Relaxed point defects in MgZnSi2As4 (I-4)

Each is one defect in a periodic cell, named by the atoms that it adds and removes. Nearby atoms may have rearranged, and its site needn't be the most stable one. Unless it was free, the lattice is the bulk crystal's, which may come from another functional.

Ir in place of one Si atom (As24IrMg6Si11Zn6, charge -1), loosely relaxed in r2SCAN:
48
Lattice="2.8709 -8.6127 -5.4465 2.8709 8.6127 -5.4465 8.6127 -2.8709 5.4465" pbc="T T T"
Mg 5.735 0.018 -10.879
Zn 5.846 -2.885 -8.18
Zn 5.715 2.869 -8.099
As 4.38 -4.413 -6.87
As 7.179 -1.292 -6.824
As 4.34 1.259 -6.806
Si 5.694 -5.81 -5.477
Mg 8.646 -2.959 -5.528
Si 5.741 -0.039 -5.406
Mg 2.929 2.876 -5.385
Mg 8.552 2.872 -5.373
Si 5.765 5.763 -5.402
As 7.024 -4.387 -4.11
As 4.406 -1.443 -4.055
As 10.182 -1.434 -4.087
As 4.402 -7.125 -4.003
As 12.833 -4.362 -4.018
As 6.956 1.407 -3.999
As 4.562 4.303 -4.005
Zn 8.601 -5.745 -2.755
Si 5.73 -2.913 -2.763
Zn 8.579 -0.027 -2.774
Si 5.752 -8.586 -2.715
Si 11.493 -2.888 -2.723
Zn 2.727 -0.142 -2.726
Si 11.445 2.834 -2.704
Ir 5.757 2.858 -2.503
As 4.079 1.473 -1.535
As 7.414 4.262 -1.526
As 10.078 -9.814 -1.376
As 7.213 -7.274 -1.368
As 4.262 -4.155 -1.374
As 9.992 -4.177 -1.412
As 7.206 -1.61 -1.433
As 9.993 1.508 -1.387
As 1.402 -1.638 -1.348
Mg 5.744 0.077 -0.134
Si 8.603 -8.596 0.003
Mg 11.454 -5.775 -0.022
Si 8.599 -2.878 -0.027
Si 8.67 2.923 -0.028
As 7.319 1.518 1.327
As 9.896 -7.232 1.427
As 7.314 -4.249 1.41
As 9.892 -1.482 1.386
As 4.215 -1.386 1.373
Zn 5.861 -2.707 2.722
Si 8.632 0.065 2.679

Ir in place of one Si atom (As24IrMg6Si11Zn6, charge +1), relaxed in r2SCAN:
48
Lattice="2.8709 -8.6127 -5.4465 2.8709 8.6127 -5.4465 8.6127 -2.8709 5.4465" pbc="T T T"
Zn 5.701 -2.864 -8.163
Zn 5.719 2.88 -8.162
As 7.142 -1.309 -6.876
As 4.355 -4.44 -6.834
As 4.343 1.294 -6.842
Mg 8.585 -2.888 -5.471
Si 5.735 -0.026 -5.478
Mg 2.874 -8.599 -5.441
Si 5.724 -5.714 -5.403
Mg 2.865 -2.868 -5.433
Si 11.473 0.014 -5.438
Mg 2.868 2.855 -5.429
As 12.777 -4.335 -4.059
As 10.186 -1.424 -4.082
As 4.476 4.392 -4.058
As 4.429 -7.124 -4.037
As 7.053 -4.345 -4.029
As 4.457 -1.393 -4.046
As 7.037 1.349 -4.046
Ir 5.733 2.863 -2.757
Si 5.738 -8.591 -2.725
Zn 8.604 -5.741 -2.694
Si 5.759 -2.863 -2.72
Si 11.471 -2.878 -2.711
Zn 2.879 -0.01 -2.749
Zn 8.666 -0.036 -2.721
As 10.001 -9.896 -1.371
As 7.204 -7.304 -1.369
As 4.259 -4.154 -1.409
As 10.002 -4.167 -1.379
As 7.24 -1.567 -1.395
As 1.473 -1.545 -1.404
As 4.248 1.612 -1.4
As 10.01 1.581 -1.396
As 7.232 4.133 -1.437
Mg 5.731 -5.702 0.02
Si 8.621 -2.861 0.011
Si 2.895 -2.824 -0.037
Mg 5.786 0.021 -0.018
Si 8.626 2.85 0.03
As 9.897 -7.212 1.409
As 7.315 -4.242 1.407
As 9.904 -1.464 1.42
As 4.177 -1.435 1.385
As 7.311 1.49 1.423
Si 8.61 -5.727 2.721
Zn 5.756 -2.815 2.7
Si 8.606 0.003 2.739

Ir in place of one Si atom (As24IrMg6Si11Zn6, charge +3), loosely relaxed in r2SCAN:
48
Lattice="2.8709 -8.6127 -5.4465 2.8709 8.6127 -5.4465 8.6127 -2.8709 5.4465" pbc="T T T"
Zn 5.645 -2.854 -8.17
Zn 5.72 2.856 -8.153
As 4.365 -4.455 -6.857
As 7.135 -1.32 -6.916
As 4.324 1.306 -6.819
Mg 8.588 -2.891 -5.525
Si 5.718 -0.072 -5.494
Mg 2.876 -8.595 -5.429
Si 5.708 -5.703 -5.39
Mg 2.866 -2.906 -5.427
Si 11.462 0.011 -5.417
Mg 2.86 2.851 -5.359
Mg 8.596 2.884 -5.392
As 7.084 -4.351 -4.059
As 10.165 -1.447 -4.094
As 4.427 -7.118 -4.031
As 12.763 -4.305 -4.047
As 4.459 -1.423 -4.037
As 6.985 1.29 -4.011
As 4.536 4.429 -4.014
Ir 5.739 2.85 -2.754
Si 5.734 -8.571 -2.722
Zn 8.578 -5.75 -2.68
Si 5.794 -2.898 -2.715
Si 11.441 -2.877 -2.678
Zn 2.88 -0.076 -2.744
Zn 8.717 -0.052 -2.694
Si 11.496 2.874 -2.689
As 7.284 4.079 -1.491
As 4.266 -4.173 -1.417
As 9.988 -4.194 -1.358
As 1.478 -1.553 -1.37
As 7.263 -1.587 -1.401
As 4.221 1.646 -1.42
As 10.015 1.569 -1.372
As 10.005 -9.88 -1.341
As 7.192 -7.308 -1.348
Si 8.621 -2.882 0.046
Si 2.94 -2.811 -0.042
Mg 5.804 0.018 -0.047
Si 8.633 2.841 0.065
As 9.889 -7.224 1.432
As 7.308 -4.264 1.44
As 4.186 -1.413 1.388
As 7.302 1.488 1.428
As 9.903 -1.495 1.458
Zn 5.8 -2.74 2.679
Si 8.595 -0.007 2.751

Ir in place of one Si atom (As24IrMg6Si11Zn6, charge -3, atomic moments summing to 1.2 μB), loosely relaxed in r2SCAN:
48
Lattice="2.8709 -8.6127 -5.4465 2.8709 8.6127 -5.4465 8.6127 -2.8709 5.4465" pbc="T T T"
Zn 5.879 -2.9 -8.195
Zn 5.685 2.863 -8.054
As 4.347 -4.383 -6.847
As 7.213 -1.33 -6.817
As 4.35 1.24 -6.752
Mg 8.657 -3.071 -5.577
Si 11.476 -0.014 -5.455
Si 5.622 -5.824 -5.447
Si 5.84 -0.018 -5.38
Mg 8.534 2.82 -5.391
Mg 2.971 2.926 -5.371
Si 5.695 5.751 -5.388
As 6.981 -4.392 -4.108
As 10.181 -1.467 -4.099
As 4.425 -1.411 -4.063
As 4.357 -7.141 -3.951
As 12.88 -4.36 -3.984
As 4.574 4.291 -3.958
As 6.975 1.429 -3.944
Zn 8.602 -5.746 -2.785
Si 5.705 -2.911 -2.755
Zn 2.73 -0.086 -2.757
Zn 8.593 -0.029 -2.827
Si 5.764 -8.626 -2.728
Si 11.523 -2.881 -2.731
Si 11.431 2.833 -2.713
Ir 5.755 2.843 -2.366
As 3.981 1.508 -1.466
As 7.484 4.238 -1.46
As 10.074 -9.838 -1.409
As 7.228 -7.293 -1.391
As 9.983 -4.154 -1.435
As 4.24 -4.147 -1.353
As 1.409 -1.612 -1.402
As 7.192 -1.59 -1.446
As 10.009 1.486 -1.39
Mg 5.741 0.196 -0.229
Mg 11.481 -11.474 -0.002
Mg 11.433 -5.734 -0.009
Si 8.583 -2.857 -0.047
Si 8.727 2.941 -0.017
As 9.883 -1.452 1.348
As 4.233 -1.383 1.316
As 7.34 1.529 1.309
As 9.892 -7.24 1.42
As 7.31 -4.263 1.364
Zn 5.827 -2.753 2.689
Si 8.631 0.08 2.684

Ir in place of one Si atom (As24IrMg6Si11Zn6, charge -2, atomic moments summing to 0.6 μB), loosely relaxed in r2SCAN:
48
Lattice="2.8709 -8.6127 -5.4465 2.8709 8.6127 -5.4465 8.6127 -2.8709 5.4465" pbc="T T T"
Zn 5.83 -2.854 -8.203
Zn 5.695 2.867 -8.07
As 4.363 -4.395 -6.877
As 7.196 -1.318 -6.83
As 4.35 1.236 -6.776
Mg 8.655 -3.029 -5.58
Si 5.642 -5.809 -5.46
Si 11.472 0.003 -5.451
Si 5.813 -0.03 -5.39
Mg 8.547 2.838 -5.378
Mg 2.962 2.881 -5.371
Si 5.744 5.76 -5.392
As 7 -4.385 -4.118
As 10.174 -1.453 -4.105
As 4.424 -1.426 -4.066
As 4.37 -7.127 -3.973
As 12.828 -4.352 -4.034
As 6.975 1.417 -3.97
As 4.531 4.339 -3.972
Zn 8.6 -5.745 -2.785
Si 5.721 -2.908 -2.761
Zn 8.595 -0.022 -2.808
Si 5.751 -8.598 -2.718
Si 11.503 -2.877 -2.735
Zn 2.744 -0.123 -2.733
Si 11.439 2.836 -2.713
Ir 5.702 2.877 -2.47
As 4.029 1.511 -1.501
As 7.436 4.257 -1.53
As 10.075 -9.82 -1.396
As 7.224 -7.281 -1.387
As 4.259 -4.152 -1.363
As 9.99 -4.168 -1.433
As 1.409 -1.633 -1.369
As 7.208 -1.595 -1.445
As 10.023 1.485 -1.389
Mg 5.737 0.117 -0.174
Si 8.692 2.933 -0.066
Mg 11.48 -11.465 0.001
Mg 11.449 -5.754 -0.023
Si 8.599 -2.87 -0.043
As 7.336 1.529 1.301
As 9.896 -7.233 1.419
As 7.315 -4.252 1.38
As 9.894 -1.473 1.376
As 4.219 -1.375 1.351
Zn 5.852 -2.724 2.701
Si 8.628 0.073 2.671

Ir in place of one Si atom (As24IrMg6Si11Zn6, atomic moments summing to 0.6 μB), loosely relaxed in r2SCAN:
48
Lattice="2.8709 -8.6127 -5.4465 2.8709 8.6127 -5.4465 8.6127 -2.8709 5.4465" pbc="T T T"
Zn 5.774 -2.879 -8.177
Zn 5.718 2.87 -8.13
As 4.363 -4.43 -6.861
As 7.163 -1.308 -6.856
As 4.338 1.272 -6.83
Si 5.706 -5.768 -5.453
Mg 8.62 -2.925 -5.503
Si 5.739 -0.037 -5.454
Mg 2.871 -8.596 -5.446
Mg 2.894 2.862 -5.416
Mg 8.578 2.887 -5.403
As 7.035 -4.37 -4.084
As 4.436 -1.425 -4.062
As 10.186 -1.428 -4.091
As 4.51 4.349 -4.052
As 4.413 -7.123 -4.026
As 12.811 -4.349 -4.043
As 6.999 1.37 -4.035
Zn 2.803 -0.084 -2.756
Zn 8.624 -0.035 -2.752
Si 5.743 -8.588 -2.725
Zn 8.598 -5.739 -2.73
Si 5.746 -2.896 -2.748
Si 11.482 -2.885 -2.726
Si 11.464 2.856 -2.719
Ir 5.743 2.862 -2.649
As 4.155 1.528 -1.474
As 7.332 4.202 -1.484
As 10.037 -9.857 -1.385
As 7.21 -7.289 -1.376
As 4.262 -4.159 -1.395
As 9.997 -4.172 -1.401
As 1.439 -1.592 -1.385
As 7.221 -1.592 -1.421
As 10 1.544 -1.398
Mg 5.765 0.048 -0.084
Si 8.605 -8.598 -0.002
Mg 11.463 -5.761 -0.012
Si 8.606 -2.874 -0.015
Si 2.896 -2.836 -0.007
Si 8.651 2.889 -0.002
As 9.899 -7.226 1.416
As 7.316 -4.251 1.404
As 9.893 -1.476 1.393
As 4.194 -1.409 1.373
As 7.31 1.508 1.367
Zn 5.807 -2.762 2.7
Si 8.614 0.034 2.698

Ir in place of one Si atom (As24IrMg6Si11Zn6, charge +2, atomic moments summing to 0.6 μB), loosely relaxed in r2SCAN:
48
Lattice="2.8709 -8.6127 -5.4465 2.8709 8.6127 -5.4465 8.6127 -2.8709 5.4465" pbc="T T T"
Zn 5.673 -2.855 -8.159
Zn 5.718 2.873 -8.168
As 7.14 -1.312 -6.895
As 4.355 -4.445 -6.846
As 4.336 1.305 -6.836
Mg 8.588 -2.885 -5.495
Si 5.724 -0.045 -5.489
Mg 2.874 -8.596 -5.442
Si 5.714 -5.702 -5.395
Mg 2.863 -2.878 -5.432
Si 11.468 0.017 -5.433
Mg 2.864 2.859 -5.407
Mg 8.602 2.905 -5.417
As 12.773 -4.32 -4.058
As 10.183 -1.432 -4.089
As 4.425 -7.12 -4.041
As 7.07 -4.344 -4.042
As 4.461 -1.406 -4.044
As 7.01 1.324 -4.029
As 4.502 4.417 -4.041
Zn 2.878 -0.039 -2.761
Ir 5.735 2.863 -2.762
Si 5.733 -8.578 -2.728
Zn 8.591 -5.744 -2.684
Si 5.774 -2.877 -2.719
Si 11.46 -2.877 -2.697
Zn 8.695 -0.043 -2.706
As 7.257 4.111 -1.469
As 10.001 -9.884 -1.361
As 7.194 -7.306 -1.362
As 4.261 -4.163 -1.417
As 9.996 -4.176 -1.372
As 7.247 -1.571 -1.4
As 1.476 -1.545 -1.396
As 4.232 1.637 -1.416
As 10.014 1.586 -1.394
Si 8.623 -2.865 0.022
Si 2.915 -2.815 -0.048
Mg 5.789 0.02 -0.032
Si 8.63 2.849 0.044
As 9.893 -7.214 1.414
As 7.311 -4.246 1.415
As 9.904 -1.468 1.431
As 4.175 -1.424 1.384
As 7.301 1.495 1.421
Si 8.619 -5.725 2.727
Zn 5.776 -2.775 2.684
Si 8.597 0.002 2.74
